Relaxed structures: P-43m Cu3NbSe4(110) on Pbam PbZrO3(100)

2 cells of Cu3NbSe4(110) on 1 of PbZrO3(100), with [1-10] along [001]; the film is strained by +5.0% and +3.0% in the plane and −2.3% along its normal. The learned potential PET-MAD placed the film on the substrate, for up to three pairs of terminations. DFT then relaxed up to 6 Å on each side of the interface, with the rest of the substrate held and the rest of the film rigid, and the same atoms of each slab alone.

The interface (36 Cu, 12 Nb, 84 O, 28 Pb, 48 Se and 28 Zr atoms), relaxed in r2SCAN+rVV10:
236
Lattice="8.193 0 0 0 11.8044 0 0 0 60.48" pbc="T T F"
O 0.007 1.377 7.857
O 4.104 1.502 7.912
Zr 6.163 1.473 8.45
Zr 2.041 1.475 8.45
Pb 8.182 10.057 8.534
Pb 4.089 4.586 8.724
O 2.058 3.02 9.561
O 6.141 3.011 9.57
O 6.246 11.742 9.646
O 1.964 11.758 9.662
O 1.409 8.964 9.836
O 6.775 8.955 9.837
O 2.587 5.87 9.853
O 5.597 5.867 9.853
Pb 8.192 7.52 10.936
Pb 4.096 7.162 11
O 4.095 3.99 11.199
Zr 1.996 4.463 11.238
Zr 6.194 4.461 11.237
O 8.192 4.584 11.195
Zr 2.071 10.354 11.21
Zr 6.12 10.352 11.211
O 4.096 9.983 11.33
Pb 8.191 1.55 11.478
Pb 4.093 1.709 11.548
O 0 10.818 11.622
O 1.896 2.721 12.467
O 6.296 2.724 12.471
O 2.292 5.879 12.722
O 5.897 5.881 12.721
O 1.703 8.872 12.738
O 6.491 8.872 12.737
O 2.407 11.7 12.783
O 5.786 11.702 12.779
O 0 1.11 13.858
Pb 0 10.284 13.914
Pb 4.096 10.354 13.871
O 4.096 1.858 14.001
Zr 2.051 7.371 14.103
Zr 6.142 7.371 14.103
Zr 2.051 1.469 14.202
Zr 6.142 1.469 14.202
O 4.096 7.76 14.304
Pb 0 4.382 14.391
Pb 4.096 4.452 14.434
O 0 7.013 14.447
O 1.786 3.086 15.441
O 6.407 3.086 15.441
O 2.232 0 15.623
O 5.961 0 15.623
O 2.439 5.902 15.623
O 5.754 5.902 15.623
O 1.786 8.718 15.804
O 6.407 8.718 15.804
O 0 4.792 16.799
Pb 4.096 7.352 16.811
O 4.096 4.045 16.941
Pb 0 7.422 16.854
Zr 2.051 10.335 17.043
Zr 6.142 10.335 17.043
Zr 2.051 4.433 17.143
Zr 6.142 4.433 17.143
O 4.096 9.947 17.244
Pb 0 1.52 17.331
Pb 4.096 1.45 17.374
O 0 10.694 17.387
O 1.786 2.816 18.381
O 6.407 2.816 18.381
O 2.439 0 18.563
O 5.754 0 18.563
O 2.232 5.902 18.563
O 5.961 5.902 18.563
O 1.786 8.989 18.744
O 6.407 8.989 18.744
O 0 1.11 19.739
Pb 0 10.284 19.794
Pb 4.096 10.354 19.751
O 4.096 1.858 19.881
Zr 2.051 7.371 19.983
Zr 6.142 7.371 19.983
Zr 2.051 1.469 20.083
Zr 6.142 1.469 20.083
O 4.096 7.76 20.184
Pb 0 4.382 20.272
Pb 4.096 4.452 20.314
O 0 7.013 20.327
O 1.786 3.086 21.321
O 6.407 3.086 21.321
O 2.232 0 21.503
O 5.961 0 21.503
O 2.439 5.902 21.503
O 5.754 5.902 21.503
O 1.786 8.718 21.685
O 6.407 8.718 21.685
O 0 4.792 22.679
Pb 0 7.422 22.734
Pb 4.096 7.352 22.692
O 4.096 4.045 22.822
Zr 2.051 10.335 22.923
Zr 6.142 10.335 22.923
Zr 2.051 4.433 23.023
Zr 6.142 4.433 23.023
O 4.096 9.947 23.125
Pb 4.111 1.341 23.239
Pb 0.035 1.456 23.286
O 8.192 10.66 23.262
O 2.361 0.144 24.327
O 5.813 0.07 24.424
O 6.499 2.925 24.408
O 5.904 5.89 24.44
O 2.246 5.959 24.373
O 1.703 2.99 24.472
O 6.332 8.99 24.578
O 1.88 9.107 24.68
O 8.19 1.012 25.557
Pb 4.114 10.019 25.588
Pb 8.16 10.213 25.615
O 4.105 1.824 25.824
O 4.089 7.723 25.798
Zr 6.138 1.499 25.947
Zr 6.162 7.314 25.912
Zr 1.986 7.353 25.889
Zr 2.076 1.44 25.974
Pb 4.064 4.631 25.982
O 8.174 7.258 26.003
Pb 0.155 4.316 26.121
O 2.497 5.834 27.177
O 1.335 2.786 27.319
O 6.7 3.048 27.316
O 6.096 8.998 27.264
O 5.573 5.865 27.363
O 2.074 11.76 27.424
O 6.403 0.257 27.633
O 2.195 8.746 27.612
Pb 3.903 7.019 28.533
Zr 6.316 10.32 28.596
Pb 8.039 1.912 28.742
Cu 5.71 4.175 28.693
Zr 2.103 10.342 28.705
O 0.118 10.33 29.238
Se 3.941 2.633 29.349
O 4.228 10.219 29.282
Se 6.227 8.269 30.463
Se 6.55 5.08 30.951
Nb 4.353 4.098 31.213
Cu 7.812 9.913 31.154
Nb 4.553 10.181 31.272
Cu 4.157 1.279 31.4
Se 2.611 5.822 31.408
Se 2.334 11.518 31.367
Se 6.294 0.105 31.483
Cu 4.685 6.933 31.68
Se 0.394 2.855 33.243
Cu 6.479 4.117 33.21
Se 0.45 8.79 33.21
Se 4.375 2.8 33.317
Cu 2.448 4.297 33.288
Cu 2.52 10.144 33.31
Cu 6.472 10.239 33.301
Se 4.488 8.827 33.408
Cu 0.362 1.378 35.2
Nb 0.364 4.333 35.196
Se 2.346 5.769 35.197
Se 6.574 5.777 35.198
Cu 0.362 7.28 35.2
Nb 0.364 10.235 35.196
Se 2.346 11.671 35.197
Se 6.574 11.679 35.198
Se 4.468 2.884 37.109
Cu 2.416 4.285 37.141
Cu 6.516 4.285 37.138
Se 4.468 8.786 37.109
Cu 2.416 10.187 37.141
Cu 6.516 10.187 37.138
Se 0.367 2.884 37.17
Se 0.367 8.786 37.17
Cu 4.458 1.378 39.085
Nb 4.461 4.333 39.081
Se 2.477 5.777 39.083
Se 6.443 5.769 39.082
Cu 4.458 7.28 39.085
Nb 4.461 10.235 39.081
Se 2.477 11.679 39.083
Se 6.443 11.671 39.082
Se 0.371 2.884 40.994
Cu 2.419 4.285 41.023
Cu 6.512 4.285 41.026
Se 0.371 8.786 40.994
Cu 2.419 10.187 41.023
Cu 6.512 10.187 41.026
Se 4.464 2.884 41.055
Se 4.464 8.786 41.055
Cu 0.362 1.378 42.971
Nb 0.364 4.333 42.966
Se 2.346 5.769 42.967
Se 6.574 5.777 42.968
Cu 0.362 7.28 42.971
Nb 0.364 10.235 42.966
Se 2.346 11.671 42.967
Se 6.574 11.679 42.968
Se 0.367 2.884 44.94
Se 4.468 2.884 44.879
Cu 2.416 4.285 44.911
Cu 6.516 4.285 44.908
Se 0.367 8.786 44.94
Se 4.468 8.786 44.879
Cu 2.416 10.187 44.911
Cu 6.516 10.187 44.908
Cu 4.458 1.378 46.856
Nb 4.461 4.333 46.851
Se 2.477 5.777 46.853
Se 6.443 5.769 46.852
Cu 4.458 7.28 46.856
Nb 4.461 10.235 46.851
Se 2.477 11.679 46.853
Se 6.443 11.671 46.852
Se 0.326 2.9 48.759
Se 4.457 2.883 48.824
Cu 2.387 4.238 48.755
Cu 6.496 4.324 48.815
Se 0.326 8.802 48.759
Se 4.457 8.785 48.824
Cu 2.387 10.14 48.755
Cu 6.496 10.226 48.815
Cu 0.401 1.36 50.687
Se 2.401 5.769 50.651
Cu 0.401 7.262 50.687
Se 2.401 11.671 50.651
Nb 0.356 4.317 50.757
Se 6.636 5.777 50.757
Nb 0.356 10.219 50.757
Se 6.636 11.679 50.757
Cu 2.472 4.059 52.228
Cu 2.472 9.961 52.228
Se 0.608 2.773 52.681
Se 0.608 8.675 52.681

The strained slab of P-43m Cu3NbSe4(110) alone (36 Cu, 12 Nb and 48 Se atoms), relaxed in r2SCAN+rVV10:
96
Lattice="8.193 0 0 0 11.8044 0 0 0 38.4" pbc="T T F"
Se 4.676 2.788 7.573
Se 5.201 8.633 7.766
Cu 6.526 4.114 7.94
Se 2.572 11.619 9.301
Se 2.512 5.756 9.439
Nb 4.454 4.309 9.493
Nb 4.593 10.252 9.464
Cu 4.473 1.35 9.575
Se 6.545 5.721 9.626
Cu 4.368 7.261 9.631
Se 6.459 11.787 9.642
Cu 6.646 8.266 9.774
Se 0.35 8.748 11.339
Cu 2.384 10.296 11.307
Se 0.355 2.85 11.389
Cu 2.386 4.318 11.387
Se 4.386 2.887 11.494
Cu 6.456 4.182 11.486
Se 4.383 8.856 11.539
Cu 6.455 10.207 11.454
Cu 0.358 1.355 13.356
Nb 0.361 4.31 13.351
Se 2.343 5.746 13.352
Se 6.57 5.754 13.353
Cu 0.358 7.257 13.356
Nb 0.361 10.213 13.351
Se 2.343 11.648 13.352
Se 6.57 11.656 13.353
Se 0.364 2.861 15.325
Se 4.464 2.861 15.265
Cu 2.412 4.262 15.296
Cu 6.512 4.262 15.294
Se 0.364 8.763 15.325
Se 4.464 8.764 15.265
Cu 2.412 10.164 15.296
Cu 6.512 10.164 15.294
Cu 4.455 1.355 17.241
Nb 4.457 4.31 17.236
Se 6.439 5.746 17.237
Se 2.474 5.754 17.238
Cu 4.455 7.257 17.241
Nb 4.457 10.213 17.236
Se 6.439 11.648 17.237
Se 2.474 11.656 17.238
Se 0.367 2.861 19.15
Se 0.367 8.764 19.15
Se 4.46 2.861 19.21
Cu 2.416 4.262 19.179
Cu 6.508 4.262 19.181
Se 4.46 8.763 19.21
Cu 2.416 10.164 19.179
Cu 6.508 10.164 19.181
Cu 0.358 1.355 21.126
Nb 0.361 4.31 21.122
Se 2.343 5.746 21.122
Se 6.57 5.754 21.123
Cu 0.358 7.257 21.126
Nb 0.361 10.213 21.122
Se 2.343 11.648 21.122
Se 6.57 11.656 21.123
Se 4.464 2.861 23.035
Se 4.464 8.764 23.035
Se 0.364 2.861 23.096
Cu 2.412 4.262 23.066
Cu 6.512 4.262 23.064
Se 0.364 8.763 23.096
Cu 2.412 10.164 23.066
Cu 6.512 10.164 23.064
Cu 4.455 1.355 25.011
Nb 4.457 4.31 25.007
Se 6.439 5.746 25.008
Se 2.474 5.754 25.008
Cu 4.455 7.257 25.011
Nb 4.457 10.213 25.007
Se 6.439 11.648 25.008
Se 2.474 11.656 25.008
Se 0.322 2.877 26.915
Cu 2.383 4.215 26.911
Se 0.322 8.779 26.915
Cu 2.383 10.117 26.911
Se 4.454 2.861 26.98
Cu 6.493 4.302 26.971
Se 4.454 8.763 26.98
Cu 6.493 10.204 26.971
Cu 0.397 1.338 28.842
Se 2.397 5.747 28.806
Cu 0.397 7.24 28.842
Se 2.397 11.649 28.806
Nb 0.353 4.294 28.912
Se 6.633 5.755 28.913
Nb 0.353 10.197 28.912
Se 6.633 11.657 28.913
Cu 2.469 4.037 30.384
Cu 2.469 9.939 30.384
Se 0.604 2.751 30.836
Se 0.604 8.653 30.836

The interface (36 Cu, 12 Nb, 84 O, 28 Pb, 48 Se and 28 Zr atoms), relaxed in r2SCAN+rVV10:
236
Lattice="8.193 0 0 0 11.8044 0 0 0 60.48" pbc="T T F"
O 0.012 1.425 7.134
O 4.096 1.377 7.198
Zr 2.069 1.296 7.749
Zr 6.126 1.264 7.738
Pb 8.155 4.048 7.893
Pb 4.178 4.566 7.953
Pb 8.129 7.485 8.598
O 6.296 2.93 8.716
O 1.898 2.95 8.762
O 2.515 5.718 8.936
O 5.843 5.673 8.915
O 2.061 11.709 9.025
O 6.102 11.785 9.112
O 6.601 8.797 9.219
O 1.728 8.575 9.444
O 0.02 4.567 10.112
Pb 3.655 7.378 10.085
O 4.118 3.993 10.332
Zr 6.157 10.19 10.498
Zr 1.995 10.26 10.519
Zr 2.071 4.438 10.558
Zr 6.132 4.52 10.586
O 4.073 9.98 10.672
Pb 8.167 1.464 10.834
Pb 4.146 1.39 10.875
O 8.188 10.736 10.944
O 6.383 2.796 11.779
O 1.809 2.853 11.831
O 2.296 5.982 11.872
O 2.432 0.032 11.988
O 5.747 0.02 12.005
O 5.976 5.851 12.045
O 6.354 9.026 12.246
O 1.865 9.049 12.28
O 0 1.11 13.172
Pb 0 10.284 13.227
Pb 4.096 10.354 13.184
O 4.096 1.858 13.314
Zr 2.051 7.371 13.416
Zr 6.142 7.371 13.416
Zr 2.051 1.469 13.516
Zr 6.142 1.469 13.516
O 4.096 7.76 13.617
Pb 0 4.382 13.705
Pb 4.096 4.452 13.747
O 0 7.013 13.76
O 1.786 3.086 14.754
O 6.407 3.086 14.754
O 2.232 0 14.936
O 5.961 0 14.936
O 2.439 5.902 14.936
O 5.754 5.902 14.936
O 1.786 8.718 15.118
O 6.407 8.718 15.118
O 0 4.792 16.112
Pb 4.096 7.352 16.125
Pb 0 7.422 16.167
O 4.096 4.045 16.254
Zr 2.051 10.335 16.356
Zr 6.142 10.335 16.356
Zr 2.051 4.433 16.456
Zr 6.142 4.433 16.456
Pb 0 1.52 16.645
O 4.096 9.947 16.558
Pb 4.096 1.45 16.688
O 0 10.694 16.7
O 1.786 2.816 17.695
O 6.407 2.816 17.695
O 2.439 0 17.876
O 5.754 0 17.876
O 2.232 5.902 17.876
O 5.961 5.902 17.876
O 1.786 8.989 18.058
O 6.407 8.989 18.058
O 0 1.11 19.052
Pb 0 10.284 19.108
Pb 4.096 10.354 19.065
O 4.096 1.858 19.195
Zr 2.051 7.371 19.296
Zr 6.142 7.371 19.296
Zr 2.051 1.469 19.396
Zr 6.142 1.469 19.396
O 4.096 7.76 19.498
Pb 0 4.382 19.585
Pb 4.096 4.452 19.628
O 0 7.013 19.64
O 1.786 3.086 20.635
O 6.407 3.086 20.635
O 2.232 0 20.816
O 5.961 0 20.816
O 2.439 5.902 20.816
O 5.754 5.902 20.816
O 1.786 8.718 20.998
O 6.407 8.718 20.998
O 0 4.792 21.992
Pb 0 7.422 22.048
Pb 4.096 7.352 22.005
O 4.096 4.045 22.135
Zr 2.051 10.335 22.237
Zr 6.142 10.335 22.237
Zr 2.051 4.433 22.337
Zr 6.142 4.433 22.337
O 4.096 9.947 22.438
Pb 0.023 1.513 22.527
Pb 4.169 1.428 22.579
O 8.191 10.616 22.593
O 6.404 2.77 23.489
O 2.465 0.035 23.682
O 1.682 2.921 23.67
O 2.19 5.979 23.695
O 5.77 11.791 23.737
O 5.897 5.792 23.913
O 6.295 8.962 23.94
O 1.865 9.063 24.017
O 0.018 1.046 24.827
Pb 4.061 10.385 24.863
Pb 8.191 10.319 24.968
O 4.143 1.821 25.055
Zr 2.076 7.343 25.132
Zr 6.126 7.379 25.213
Zr 2.09 1.536 25.298
Zr 6.216 1.473 25.281
O 8.171 7.306 25.533
O 4.053 7.751 25.494
Pb 0.283 4.26 25.614
Pb 4.647 4.373 25.741
O 6.474 3.186 26.29
O 2.102 11.671 26.522
O 1.619 2.894 26.601
O 6.122 0.005 26.698
O 2.107 6.147 26.854
O 5.751 6.084 26.854
O 6.277 8.831 26.935
O 1.815 8.804 27.06
Pb 0.256 7.231 27.777
Pb 4.032 7.206 27.815
Zr 6.066 10.396 28.002
Zr 2.069 10.48 27.997
O 4.061 10.349 28.404
O 0.07 10.508 28.67
Se 5.549 2.539 30.054
Cu 7.407 3.907 30.245
Se 6.054 8.467 30.324
Cu 7.681 10.262 30.426
Nb 5.494 4.072 31.996
Se 7.591 5.449 32.014
Se 3.626 5.611 32.033
Se 3.606 11.371 31.979
Cu 5.485 1.149 32.09
Nb 5.61 10.012 32.146
Cu 5.631 6.989 32.246
Se 7.527 11.585 32.294
Se 1.45 2.684 33.977
Se 5.485 2.693 34.024
Cu 7.559 4.036 34.001
Cu 3.488 4.147 33.972
Se 1.441 8.577 33.977
Cu 3.476 10.003 33.982
Se 5.526 8.574 34.133
Cu 7.57 9.94 34.092
Nb 1.452 4.131 35.948
Se 3.434 5.566 35.949
Nb 1.452 10.033 35.948
Se 3.434 11.469 35.949
Cu 1.45 1.176 35.953
Se 7.662 5.575 35.95
Cu 1.45 7.078 35.953
Se 7.662 11.477 35.95
Se 1.456 2.682 37.922
Se 5.556 2.682 37.862
Cu 3.504 4.082 37.893
Cu 7.604 4.083 37.891
Se 1.456 8.584 37.922
Se 5.556 8.584 37.862
Cu 3.504 9.985 37.893
Cu 7.604 9.985 37.891
Cu 5.546 1.176 39.838
Nb 5.549 4.131 39.833
Se 3.565 5.575 39.835
Se 7.531 5.566 39.834
Cu 5.546 7.078 39.838
Nb 5.549 10.033 39.833
Se 3.565 11.477 39.835
Se 7.531 11.469 39.834
Se 1.459 2.682 41.747
Se 1.459 8.584 41.747
Se 5.552 2.682 41.807
Cu 3.507 4.083 41.776
Cu 7.6 4.082 41.778
Se 5.552 8.584 41.807
Cu 3.507 9.985 41.776
Cu 7.6 9.985 41.778
Cu 1.45 1.176 43.723
Nb 1.452 4.131 43.718
Se 3.434 5.566 43.719
Se 7.662 5.575 43.72
Cu 1.45 7.078 43.723
Nb 1.452 10.033 43.718
Se 3.434 11.469 43.719
Se 7.662 11.477 43.72
Se 5.556 2.682 45.632
Se 5.556 8.584 45.632
Se 1.456 2.682 45.692
Cu 3.504 4.082 45.663
Cu 7.604 4.083 45.661
Se 1.456 8.584 45.692
Cu 3.504 9.985 45.663
Cu 7.604 9.985 45.661
Cu 5.546 1.176 47.608
Nb 5.549 4.131 47.604
Se 3.565 5.575 47.605
Se 7.531 5.566 47.604
Cu 5.546 7.078 47.608
Nb 5.549 10.033 47.604
Se 3.565 11.477 47.605
Se 7.531 11.469 47.604
Se 1.414 2.698 49.512
Cu 3.475 4.035 49.508
Se 1.414 8.6 49.512
Cu 3.475 9.938 49.508
Se 5.545 2.681 49.577
Cu 7.585 4.122 49.568
Se 5.545 8.583 49.577
Cu 7.585 10.024 49.568
Cu 1.489 1.158 51.439
Se 3.489 5.567 51.403
Cu 1.489 7.06 51.439
Se 3.489 11.47 51.403
Nb 1.444 4.115 51.509
Se 7.725 5.575 51.51
Nb 1.444 10.017 51.509
Se 7.725 11.477 51.51
Cu 3.56 3.857 52.981
Cu 3.56 9.76 52.981
Se 1.696 2.571 53.433
Se 1.696 8.473 53.433
